Relaxed surfaces of EuNi2Ge2 (I4/mmm)

Miller indices refer to the conventional cell with roughly a = 4.1 Å, c = 10.0 Å. A slab's termination, or an adsorbate's site, needn't be the most stable one. Unless it was free, the lattice is the bulk crystal's, which may come from another functional.

A (001) slab (2 Eu, 4 Ge and 4 Ni atoms, net moment 0.3 μB), relaxed in RPBE with the first 6 atoms held:
10
Lattice="4.1809 0 0 0 4.1809 0 0 0 24.2612" pbc="T T F"
Eu 2.09 2.09 6.661
Ge 0 0 7.751
Ni 2.09 0 9.022
Ni 0 2.09 9.022
Ge 2.09 2.09 10.198
Eu 0 0 11.564
Ge 2.09 2.09 12.975
Ni 2.09 0 14.126
Ni 0 2.09 14.126
Ge 0 0 15.211

A (001) slab with H added as an adsorbate (4 Eu, 8 Ge, 1 H and 8 Ni atoms), relaxed in RPBE with the first 12 atoms held:
21
Lattice="4.1809 4.1809 0 -4.1809 4.1809 0 0 0 24.2612" pbc="T T F"
Ge 0 0 6.584
Ge 0 4.181 6.584
Ni 0 2.09 7.669
Ni -2.09 4.181 7.669
Ni 2.09 4.181 7.669
Ni 0 6.271 7.669
Ge -2.09 2.09 8.832
Ge 2.09 2.09 8.832
Eu 0 0 10.198
Eu 0 4.181 10.198
Ge -2.09 2.09 11.564
Ge 2.09 2.09 11.564
Ni 0 2.09 12.741
Ni -2.091 4.181 12.741
Ni 2.091 4.181 12.741
Ni 0 6.272 12.689
Ge 0 4.236 13.942
Ge 0 8.307 13.945
Eu -1.931 2.091 15.159
Eu 1.931 2.091 15.159
H 0 2.095 16.504

A (001) slab with H added as an adsorbate (4 Eu, 8 Ge, 1 H and 8 Ni atoms, net moment 0.3 μB), relaxed in RPBE with the first 12 atoms held:
21
Lattice="4.1809 4.1809 0 -4.1809 4.1809 0 0 0 24.2612" pbc="T T F"
Ge 0 0 6.584
Ge 0 4.181 6.584
Ni 0 2.09 7.669
Ni -2.09 4.181 7.669
Ni 2.09 4.181 7.669
Ni 0 6.271 7.669
Ge -2.09 2.09 8.832
Ge 2.09 2.09 8.832
Eu 0 0 10.198
Eu 0 4.181 10.198
Ge -2.09 2.09 11.564
Ge 2.09 2.09 11.564
Ni 0 2.17 12.765
Ni -2.011 4.181 12.765
Ni 2.011 4.181 12.762
Ni 0 6.192 12.762
Ge 0 0 13.785
Ge 0.001 4.182 14.155
Eu 2.099 2.099 15.127
Eu 2.089 6.27 15.127
H 4.152 4.152 15.696

A (001) slab with H added as an adsorbate (4 Eu, 8 Ge, 1 H and 8 Ni atoms, net moment 0.5 μB), relaxed in RPBE with the first 12 atoms held:
21
Lattice="4.1809 4.1809 0 -4.1809 4.1809 0 0 0 24.2612" pbc="T T F"
Eu -2.09 2.09 6.661
Eu 2.09 2.09 6.661
Ge 0 0 7.751
Ge 0 4.181 7.751
Ni 0 2.09 9.022
Ni -2.09 4.181 9.022
Ni 2.09 4.181 9.022
Ni 0 6.271 9.022
Ge -2.09 2.09 10.198
Ge 2.09 2.09 10.198
Eu 0 0 11.564
Eu 0 4.181 11.564
Ge -2.09 2.09 12.965
Ge 2.09 2.09 12.965
Ni 0 2.035 14.124
Ni -2.146 4.181 14.124
Ni 2.146 4.181 14.124
Ni 0 6.327 14.124
Ge 0 4.181 15.111
Ge 0 0 15.388
H 0 0 16.955

A (001) slab with N added as an adsorbate (4 Eu, 8 Ge, 1 N and 8 Ni atoms, net moment 0.1 μB), relaxed in RPBE with the first 12 atoms held:
21
Lattice="4.1809 4.1809 0 -4.1809 4.1809 0 0 0 24.2612" pbc="T T F"
Ge 0 0 6.584
Ge 0 4.181 6.584
Ni 0 2.09 7.669
Ni -2.09 4.181 7.669
Ni 2.09 4.181 7.669
Ni 0 6.271 7.669
Ge -2.09 2.09 8.832
Ge 2.09 2.09 8.832
Eu 0 0 10.198
Eu 0 4.181 10.198
Ge -2.09 2.09 11.564
Ge 2.09 2.09 11.564
Ni 0 1.94 12.683
Ni -2.167 4.182 12.742
Ni 2.167 4.182 12.742
Ni 0 6.283 12.768
Ge 0 4.169 13.856
Ge 0 8.292 14.12
Eu -1.936 2.169 15.226
Eu 1.936 2.169 15.226
N 0 3.476 15.615

A (001) slab with N added as an adsorbate (4 Eu, 8 Ge, 1 N and 8 Ni atoms, net moment 0.1 μB), relaxed in RPBE with the first 12 atoms held:
21
Lattice="4.1809 4.1809 0 -4.1809 4.1809 0 0 0 24.2612" pbc="T T F"
Ge 0 0 6.584
Ge 0 4.181 6.584
Ni 0 2.09 7.669
Ni -2.09 4.181 7.669
Ni 2.09 4.181 7.669
Ni 0 6.271 7.669
Ge -2.09 2.09 8.832
Ge 2.09 2.09 8.832
Eu 0 0 10.198
Eu 0 4.181 10.198
Ge -2.09 2.09 11.564
Ge 2.09 2.09 11.564
Ni -1.969 4.18 12.713
Ni 0.001 6.15 12.713
Ni 0 2.149 12.757
Ni 2.032 4.181 12.757
Ge -0.006 0.006 13.848
Ge 0.038 4.143 14.144
Eu -2.042 6.223 15.233
Eu -2.215 2.215 15.259
N -3.855 3.855 15.655
